Relaxed structures: P63/mmc K3Bi(0001) on Fd-3m Ge(111)

3 cells of K3Bi(0001) on 7 of Ge(111), with [1-100] along [2-31]; the film is strained by −0.3% and −0.3% in the plane and +0.2% along its normal. The learned potential PET-MAD placed the film on the substrate, for up to three pairs of terminations. DFT then relaxed up to 6 Å on each side of the interface, with the rest of the substrate held and the rest of the film rigid, and the same atoms of each slab alone.

The interface (15 Bi, 98 Ge, 7 H and 45 K atoms), relaxed in r2SCAN+rVV10:
165
Lattice="-2.0004 10.3944 0 -8.0016 -6.9296 0 0 0 64" pbc="T T F"
H -7.991 -2.309 6.802
H -3.99 -2.309 6.802
H -5.991 1.156 6.802
H -1.99 1.156 6.802
H -7.991 4.621 6.802
H -3.99 4.621 6.802
H -1.99 8.085 6.802
Ge -7.993 -2.308 8.344
Ge -3.992 -2.308 8.344
Ge -5.992 1.157 8.344
Ge -1.992 1.157 8.344
Ge -7.993 4.622 8.344
Ge -3.992 4.622 8.344
Ge -1.992 8.086 8.344
Ge -7.994 -4.618 9.123
Ge -5.993 -1.153 9.123
Ge -1.992 -1.153 9.123
Ge -7.994 2.312 9.123
Ge -3.993 2.312 9.123
Ge -5.993 5.776 9.123
Ge -1.992 5.776 9.123
Ge -7.994 -4.619 11.568
Ge -5.994 -1.154 11.568
Ge -1.993 -1.154 11.568
Ge -7.994 2.31 11.568
Ge -3.993 2.31 11.568
Ge -5.994 5.775 11.568
Ge -1.993 5.775 11.568
Ge -5.994 -3.464 12.39
Ge -7.995 0 12.39
Ge -3.994 0 12.39
Ge -9.995 3.465 12.39
Ge -5.994 3.465 12.39
Ge -1.994 3.465 12.39
Ge -3.994 6.93 12.39
Ge -6.001 -3.465 14.839
Ge -8.002 0 14.839
Ge -4.001 0 14.839
Ge 0 0 14.839
Ge -6.001 3.465 14.839
Ge -2 3.465 14.839
Ge -4.001 6.93 14.839
Ge -8.002 -2.31 15.656
Ge -4.001 -2.31 15.656
Ge -6.001 1.155 15.656
Ge -2 1.155 15.656
Ge -8.002 4.62 15.656
Ge -4.001 4.62 15.656
Ge -2 8.084 15.656
Ge -8.002 -2.31 18.106
Ge -4.001 -2.31 18.106
Ge -6.001 1.155 18.106
Ge -2 1.155 18.106
Ge -8.002 4.62 18.106
Ge -4.001 4.62 18.106
Ge -2 8.084 18.106
Ge -8.002 -4.62 18.922
Ge -6.001 -1.155 18.922
Ge -2 -1.155 18.922
Ge -8.002 2.31 18.922
Ge -4.001 2.31 18.922
Ge -6.001 5.775 18.922
Ge -2 5.775 18.922
Ge -8.002 -4.62 21.372
Ge -6.001 -1.155 21.372
Ge -2 -1.155 21.372
Ge -8.002 2.31 21.372
Ge -4.001 2.31 21.372
Ge -6.001 5.775 21.372
Ge -2 5.775 21.372
Ge -6.001 -3.465 22.189
Ge -8.002 0 22.189
Ge -4.001 0 22.189
Ge 0 0 22.189
Ge -6.001 3.465 22.189
Ge -2 3.465 22.189
Ge -4.001 6.93 22.189
Ge -6.013 -3.473 24.65
Ge -0.006 0.012 24.647
Ge -1.985 3.46 24.648
Ge -4.002 6.932 24.639
Ge -8 -0.016 24.654
Ge -3.99 0.013 24.653
Ge -6.013 3.471 24.65
Ge -4.006 -2.307 25.433
Ge -3.997 4.623 25.423
Ge -2.002 8.094 25.433
Ge -8.001 -2.311 25.514
Ge -6.005 1.16 25.451
Ge -1.998 1.165 25.504
Ge -8.011 4.622 25.501
Ge -3.976 -2.324 27.898
Ge -5.988 1.149 27.919
Ge -4.005 4.636 27.881
Ge -2.023 8.033 27.894
Ge -7.978 -2.314 27.985
Ge -2.016 1.147 27.973
Ge -7.995 4.574 27.969
Ge -1.998 -1.178 28.805
Ge -5.945 -1.141 28.799
Ge -8.044 2.241 28.788
Ge -4.046 2.377 28.792
Ge -5.993 5.793 28.799
Ge -2.043 5.775 28.828
Ge -8.012 -4.615 28.923
K -7.924 -0.718 31.291
K -3.451 0.425 31.272
K -6.682 3.749 31.28
K -4.831 -2.84 31.584
K -3.151 4.159 31.613
K -2.066 9.036 31.592
Bi -8.012 -4.634 31.665
Bi -6.012 1.165 33.586
Bi -4.03 6.923 33.593
K -8.773 -0.725 35.059
K -3.013 -0.283 35.053
K -6.295 4.487 35.057
K -8.026 -4.615 37.038
K -6.026 1.16 37.038
K -4.025 6.934 37.038
K -5.359 -2.305 38.857
Bi -8.693 -1.15 38.857
Bi -2.692 0.005 38.857
K -9.36 2.315 38.857
K -3.358 3.47 38.857
Bi -6.692 4.624 38.857
K -8.026 -4.615 40.676
K -6.026 1.16 40.676
K -4.025 6.934 40.676
K -8.693 -1.15 42.479
K -2.692 0.005 42.479
K -6.692 4.624 42.479
Bi -8.026 -4.615 44.298
K -5.359 -2.305 44.298
Bi -6.026 1.16 44.298
K -9.36 2.315 44.298
K -3.358 3.47 44.298
Bi -4.025 6.934 44.298
K -8.693 -1.15 46.117
K -2.692 0.005 46.117
K -6.692 4.624 46.117
K -8.026 -4.615 47.92
K -6.026 1.16 47.92
K -4.025 6.934 47.92
K -5.359 -2.305 49.739
Bi -8.693 -1.15 49.739
Bi -2.692 0.005 49.739
K -9.36 2.315 49.739
K -3.358 3.47 49.739
Bi -6.692 4.624 49.739
K -8.026 -4.615 51.559
K -6.026 1.16 51.559
K -4.025 6.934 51.559
K -8.69 -1.146 53.365
K -2.689 0.009 53.365
K -6.69 4.629 53.365
Bi -8.03 -4.619 55.244
K -5.361 -2.31 55.174
Bi -6.029 1.156 55.244
K -9.362 2.309 55.174
K -3.36 3.464 55.174
Bi -4.029 6.93 55.244
K -8.695 -1.155 57.019
K -2.694 0 57.019
K -6.695 4.62 57.019

The strained slab of P63/mmc K3Bi(0001) alone (15 Bi and 45 K atoms), relaxed in r2SCAN+rVV10:
60
Lattice="-2.0004 10.3944 0 -8.0016 -6.9296 0 0 0 40.32" pbc="T T F"
K -8.714 -1.142 7.435
K -2.718 0.031 7.43
K -6.703 4.642 7.429
Bi -8.032 -4.604 9.221
Bi -6.031 1.169 9.226
Bi -4.03 6.943 9.228
K -5.361 -2.297 9.308
K -9.365 2.33 9.296
K -3.371 3.48 9.323
K -8.693 -1.134 11.102
K -2.694 0.006 11.102
K -6.698 4.63 11.099
K -8.035 -4.607 12.911
K -6.034 1.167 12.911
K -4.034 6.942 12.911
K -5.368 -2.298 14.73
Bi -8.702 -1.143 14.73
Bi -2.7 0.012 14.73
K -9.368 2.322 14.73
K -3.367 3.477 14.73
Bi -6.701 4.632 14.73
K -8.035 -4.607 16.549
K -6.034 1.167 16.549
K -4.034 6.942 16.549
K -8.702 -1.143 18.352
K -2.7 0.012 18.352
K -6.701 4.632 18.352
Bi -8.035 -4.607 20.171
K -5.368 -2.298 20.171
Bi -6.034 1.167 20.171
K -9.368 2.322 20.171
K -3.367 3.477 20.171
Bi -4.034 6.942 20.171
K -8.702 -1.143 21.99
K -2.7 0.012 21.99
K -6.701 4.632 21.99
K -8.035 -4.607 23.793
K -6.034 1.167 23.793
K -4.034 6.942 23.793
K -5.368 -2.298 25.612
Bi -8.702 -1.143 25.612
Bi -2.7 0.012 25.612
K -9.368 2.322 25.612
K -3.367 3.477 25.612
Bi -6.701 4.632 25.612
K -8.035 -4.607 27.431
K -6.034 1.167 27.431
K -4.034 6.942 27.431
K -8.699 -1.138 29.237
K -2.698 0.017 29.237
K -6.699 4.637 29.237
K -5.37 -2.303 31.046
K -9.37 2.317 31.046
K -3.369 3.472 31.046
Bi -8.039 -4.611 31.116
Bi -6.038 1.163 31.116
Bi -4.038 6.938 31.116
K -8.704 -1.147 32.891
K -2.703 0.008 32.891
K -6.704 4.628 32.891
